Relaxed surfaces of NiGaO3 (P-1)

Miller indices refer to the conventional cell with roughly a = 4.9 Å, b = 5.0 Å, c = 5.2 Å, alpha = 62.4°, beta = 89.3°, gamma = 62.3°. A slab's termination, or an adsorbate's site, needn't be the most stable one. Unless it was free, the lattice is the bulk crystal's, which may come from another functional.

A (001) slab (8 Ga, 8 Ni and 24 O atoms), relaxed in r2SCAN:
40
Lattice="4.861 0 0 0.288 8.7112 0 0 0 22.1845" pbc="T T F"
O 4.325 0.663 7.742
Ga 1.255 0.753 7.68
O 2.13 2.319 7.719
O 4.674 3.529 7.729
O 2.039 5.018 7.742
Ga 3.83 5.108 7.68
O 4.704 6.675 7.719
O 2.388 7.884 7.729
Ni 1.335 3.626 8.745
Ni 3.909 7.982 8.745
Ni 3.72 2.174 8.9
Ni 1.433 6.529 8.9
O 2.906 0.569 9.931
O 0.583 2.332 9.938
O 0.619 4.925 9.931
O 3.157 6.687 9.938
O 2.802 3.644 9.96
O 0.516 8 9.96
Ga 1.215 0.736 10.814
Ga 3.79 5.092 10.814
Ga 1.359 3.62 11.371
Ga 3.934 7.975 11.371
O 4.633 0.712 12.225
O 1.992 2.024 12.247
O 2.347 5.067 12.225
O 4.566 6.38 12.247
O 4.53 3.786 12.253
O 2.243 8.142 12.253
Ni 3.716 2.182 13.285
Ni 1.429 6.537 13.285
Ni 1.24 0.73 13.44
Ni 3.814 5.085 13.44
O 3.11 3.693 14.443
O 0.824 8.049 14.443
O 2.761 0.827 14.456
O 0.445 2.036 14.465
Ga 1.319 3.603 14.505
O 0.475 5.183 14.456
O 3.019 6.392 14.465
Ga 3.894 7.959 14.505

A (001) slab with OH added as an adsorbate (16 Ga, 1 H, 16 Ni and 49 O atoms, net moment 1 μB), relaxed in r2SCAN with the first 40 atoms held:
82
Lattice="-9.722 0 0 4.573 -8.7112 0 0 0 22.1845" pbc="T T F"
Ga -3.894 -7.959 6.43
Ga 0.967 -7.959 6.43
Ga -6.18 -3.603 6.43
Ga -1.319 -3.603 6.43
O -0.824 -8.049 6.492
O 4.037 -8.049 6.492
O -3.019 -6.392 6.469
O 1.842 -6.392 6.469
O -5.336 -5.183 6.479
O -0.475 -5.183 6.479
O -3.11 -3.693 6.492
O 1.751 -3.693 6.492
O -5.306 -2.036 6.469
O -0.445 -2.036 6.469
O -7.622 -0.827 6.479
O -2.761 -0.827 6.479
Ni -3.814 -5.085 7.495
Ni 1.047 -5.085 7.495
Ni -6.101 -0.73 7.495
Ni -1.24 -0.73 7.495
Ni -1.429 -6.537 7.65
Ni 3.432 -6.537 7.65
Ni -3.716 -2.182 7.65
Ni 1.145 -2.182 7.65
O -2.243 -8.142 8.681
O 2.618 -8.142 8.681
O -4.566 -6.38 8.688
O 0.295 -6.38 8.688
O -2.347 -5.067 8.71
O 2.514 -5.067 8.71
O -4.53 -3.786 8.681
O 0.331 -3.786 8.681
O -6.853 -2.024 8.688
O -1.992 -2.024 8.688
O -4.633 -0.712 8.71
O 0.228 -0.712 8.71
Ga -3.934 -7.975 9.564
Ga 0.927 -7.975 9.564
Ga -6.22 -3.62 9.564
Ga -1.359 -3.62 9.564
Ga 1.078 -5.067 10.121
Ga -1.227 -0.751 10.118
Ga -6.08 -0.727 10.123
Ga -3.782 -5.091 10.175
O -2.791 -3.629 10.946
O -5.426 -7.966 10.985
O -0.501 -7.967 10.967
O -3.163 -6.723 10.958
O -5.51 -4.933 10.96
O -0.617 -4.935 10.999
O -7.673 -3.634 10.967
O -5.451 -2.333 10.99
O -0.582 -2.321 10.999
O -7.782 -0.568 11.005
O -2.913 -0.552 10.996
O 1.781 -6.637 11.075
Ni -6.283 -6.534 12.029
Ni -1.474 -6.519 12.046
Ni -3.731 -2.196 12.032
Ni 1.134 -2.182 12.04
Ni -3.94 -7.968 12.172
Ni 0.949 -7.979 12.199
Ni -6.181 -3.646 12.172
Ni -1.357 -3.646 12.188
O -4.787 -6.63 13.09
O -6.892 -5.082 13.133
O -2.099 -5.03 13.138
O -4.661 -3.547 13.146
O -2.431 -7.883 13.208
O 2.476 -7.896 13.217
O 0.135 -6.689 13.222
Ga 1.015 -5.127 13.245
O 0.18 -3.548 13.204
O -6.991 -2.343 13.208
O -2.148 -2.339 13.218
O -9.202 -0.655 13.185
O -4.355 -0.667 13.16
Ga -6.149 -0.757 13.271
Ga -1.266 -0.78 13.272
Ga -3.852 -5.073 13.796
O -3.938 -5.277 15.565
H -3.893 -6.205 15.809

A (001) slab (16 Ga, 16 Ni and 48 O atoms), relaxed in r2SCAN with the first 40 atoms held:
80
Lattice="-9.722 0 0 4.573 -8.7112 0 0 0 22.1845" pbc="T T F"
Ga -3.894 -7.959 6.43
Ga 0.967 -7.959 6.43
Ga -6.18 -3.603 6.43
Ga -1.319 -3.603 6.43
O -0.824 -8.049 6.492
O 4.037 -8.049 6.492
O -3.019 -6.392 6.469
O 1.842 -6.392 6.469
O -5.336 -5.183 6.479
O -0.475 -5.183 6.479
O -3.11 -3.693 6.492
O 1.751 -3.693 6.492
O -5.306 -2.036 6.469
O -0.445 -2.036 6.469
O -7.622 -0.827 6.479
O -2.761 -0.827 6.479
Ni -3.814 -5.085 7.495
Ni 1.047 -5.085 7.495
Ni -6.101 -0.73 7.495
Ni -1.24 -0.73 7.495
Ni -1.429 -6.537 7.65
Ni 3.432 -6.537 7.65
Ni -3.716 -2.182 7.65
Ni 1.145 -2.182 7.65
O -2.243 -8.142 8.681
O 2.618 -8.142 8.681
O -4.566 -6.38 8.688
O 0.295 -6.38 8.688
O -2.347 -5.067 8.71
O 2.514 -5.067 8.71
O -4.53 -3.786 8.681
O 0.331 -3.786 8.681
O -6.853 -2.024 8.688
O -1.992 -2.024 8.688
O -4.633 -0.712 8.71
O 0.228 -0.712 8.71
Ga -3.934 -7.975 9.564
Ga 0.927 -7.975 9.564
Ga -6.22 -3.62 9.564
Ga -1.359 -3.62 9.564
Ga -3.789 -5.091 10.121
Ga 1.072 -5.091 10.121
Ga -6.076 -0.735 10.121
Ga -1.214 -0.735 10.122
O -5.376 -7.999 10.975
O -0.515 -7.999 10.974
O -3.158 -6.686 10.997
O 1.704 -6.687 10.996
O -5.48 -4.924 11.003
O -0.619 -4.924 11.003
O -7.663 -3.643 10.975
O -2.802 -3.644 10.975
O -5.443 -2.331 10.997
O -0.583 -2.331 10.997
O -7.766 -0.568 11.003
O -2.905 -0.568 11.003
Ni -1.433 -6.529 12.034
Ni 3.428 -6.529 12.035
Ni -8.58 -2.173 12.035
Ni -3.719 -2.173 12.034
Ni -3.909 -7.98 12.19
Ni 0.952 -7.981 12.19
Ni -6.195 -3.625 12.19
Ni -1.334 -3.625 12.19
O -2.387 -7.883 13.205
O 2.474 -7.884 13.205
O -4.704 -6.674 13.215
O 0.157 -6.674 13.215
O -6.9 -5.017 13.193
O -2.038 -5.018 13.192
O -4.674 -3.528 13.206
O 0.187 -3.528 13.206
O -6.99 -2.318 13.215
O -2.13 -2.319 13.215
O -9.186 -0.661 13.193
O -4.325 -0.662 13.192
Ga -3.829 -5.107 13.255
Ga 1.031 -5.107 13.255
Ga -6.116 -0.752 13.255
Ga -1.255 -0.752 13.255

A (001) slab (16 Ga, 16 Ni and 48 O atoms), relaxed in HSE06+D4 with the first 40 atoms held:
80
Lattice="-9.722 0 0 4.573 -8.7112 0 0 0 22.1845" pbc="T T F"
Ga -3.894 -7.959 6.43
Ga 0.967 -7.959 6.43
Ga -6.18 -3.603 6.43
Ga -1.319 -3.603 6.43
O -0.824 -8.049 6.492
O 4.037 -8.049 6.492
O -3.019 -6.392 6.469
O 1.842 -6.392 6.469
O -5.336 -5.183 6.479
O -0.475 -5.183 6.479
O -3.11 -3.693 6.492
O 1.751 -3.693 6.492
O -5.306 -2.036 6.469
O -0.445 -2.036 6.469
O -7.622 -0.827 6.479
O -2.761 -0.827 6.479
Ni -3.814 -5.085 7.495
Ni 1.047 -5.085 7.495
Ni -6.101 -0.73 7.495
Ni -1.24 -0.73 7.495
Ni -1.429 -6.537 7.65
Ni 3.432 -6.537 7.65
Ni -3.716 -2.182 7.65
Ni 1.145 -2.182 7.65
O -2.243 -8.142 8.681
O 2.618 -8.142 8.681
O -4.566 -6.38 8.688
O 0.295 -6.38 8.688
O -2.347 -5.067 8.71
O 2.514 -5.067 8.71
O -4.53 -3.786 8.681
O 0.331 -3.786 8.681
O -6.853 -2.024 8.688
O -1.992 -2.024 8.688
O -4.633 -0.712 8.71
O 0.228 -0.712 8.71
Ga -3.934 -7.975 9.564
Ga 0.927 -7.975 9.564
Ga -6.22 -3.62 9.564
Ga -1.359 -3.62 9.564
Ga -3.789 -5.091 10.104
Ga 1.072 -5.091 10.104
Ga -6.075 -0.735 10.104
Ga -1.214 -0.735 10.104
O -5.365 -8.013 10.961
O -0.504 -8.013 10.961
O -3.176 -6.69 10.984
O 1.685 -6.69 10.984
O -5.471 -4.906 10.992
O -0.61 -4.906 10.992
O -7.651 -3.658 10.961
O -2.79 -3.658 10.961
O -5.462 -2.335 10.984
O -0.601 -2.335 10.984
O -7.757 -0.55 10.992
O -2.896 -0.55 10.992
Ni -6.292 -6.527 12.002
Ni -1.431 -6.527 12.002
Ni -8.578 -2.171 12.002
Ni -3.717 -2.171 12.002
Ni -3.907 -7.98 12.163
Ni 0.954 -7.98 12.163
Ni -6.193 -3.624 12.163
Ni -1.332 -3.624 12.163
O -2.404 -7.898 13.169
O 2.457 -7.898 13.169
O -4.679 -6.681 13.179
O 0.182 -6.681 13.179
Ga -3.825 -5.107 13.198
Ga 1.036 -5.107 13.198
O -6.9 -4.989 13.159
O -2.039 -4.989 13.159
O -4.69 -3.542 13.169
O 0.171 -3.542 13.169
O -6.965 -2.326 13.179
O -2.104 -2.326 13.179
Ga -6.112 -0.751 13.198
Ga -1.251 -0.751 13.198
O -9.186 -0.633 13.159
O -4.325 -0.633 13.159

A (001) slab with OH added as an adsorbate (16 Ga, 1 H, 16 Ni and 49 O atoms, net moment 1 μB), relaxed in HSE06+D4 with the first 40 atoms held:
82
Lattice="-9.722 0 0 4.573 -8.7112 0 0 0 22.1845" pbc="T T F"
Ga -3.894 -7.959 6.43
Ga 0.967 -7.959 6.43
Ga -6.18 -3.603 6.43
Ga -1.319 -3.603 6.43
O -0.824 -8.049 6.492
O 4.037 -8.049 6.492
O -3.019 -6.392 6.469
O 1.842 -6.392 6.469
O -5.336 -5.183 6.479
O -0.475 -5.183 6.479
O -3.11 -3.693 6.492
O 1.751 -3.693 6.492
O -5.306 -2.036 6.469
O -0.445 -2.036 6.469
O -7.622 -0.827 6.479
O -2.761 -0.827 6.479
Ni -3.814 -5.085 7.495
Ni 1.047 -5.085 7.495
Ni -6.101 -0.73 7.495
Ni -1.24 -0.73 7.495
Ni -1.429 -6.537 7.65
Ni 3.432 -6.537 7.65
Ni -3.716 -2.182 7.65
Ni 1.145 -2.182 7.65
O -2.243 -8.142 8.681
O 2.618 -8.142 8.681
O -4.566 -6.38 8.688
O 0.295 -6.38 8.688
O -2.347 -5.067 8.71
O 2.514 -5.067 8.71
O -4.53 -3.786 8.681
O 0.331 -3.786 8.681
O -6.853 -2.024 8.688
O -1.992 -2.024 8.688
O -4.633 -0.712 8.71
O 0.228 -0.712 8.71
Ga -3.934 -7.975 9.564
Ga 0.927 -7.975 9.564
Ga -6.22 -3.62 9.564
Ga -1.359 -3.62 9.564
Ga 1.079 -5.065 10.102
Ga -1.229 -0.753 10.1
Ga -6.082 -0.727 10.104
Ga -3.779 -5.091 10.162
O -3.184 -6.734 10.942
O -5.505 -4.919 10.944
O -2.776 -3.643 10.933
O -5.432 -7.963 10.987
O -0.485 -7.982 10.953
O -0.604 -4.92 10.99
O -7.663 -3.648 10.951
O -5.473 -2.338 10.983
O -0.599 -2.32 10.987
O -7.783 -0.549 10.991
O -2.905 -0.533 10.983
O 1.777 -6.639 11.073
Ni -6.279 -6.536 12.001
Ni -1.472 -6.521 12.013
Ni -3.727 -2.195 12.001
Ni 1.134 -2.185 12.011
Ni -3.943 -7.969 12.143
Ni -6.177 -3.65 12.141
Ni 0.953 -7.981 12.175
Ni -1.356 -3.65 12.165
O -4.783 -6.629 13.036
O -6.887 -5.088 13.075
O -2.099 -5.007 13.104
O -4.678 -3.562 13.107
O -4.356 -0.634 13.133
O -2.451 -7.902 13.169
O 2.464 -7.914 13.178
O 0.161 -6.704 13.194
Ga 1.018 -5.134 13.186
O 0.166 -3.569 13.174
O -6.966 -2.358 13.176
O -2.127 -2.35 13.187
Ga -6.148 -0.762 13.215
Ga -1.262 -0.788 13.221
O -9.204 -0.627 13.156
Ga -3.848 -5.067 13.761
O -3.937 -5.266 15.525
H -3.829 -6.177 15.798
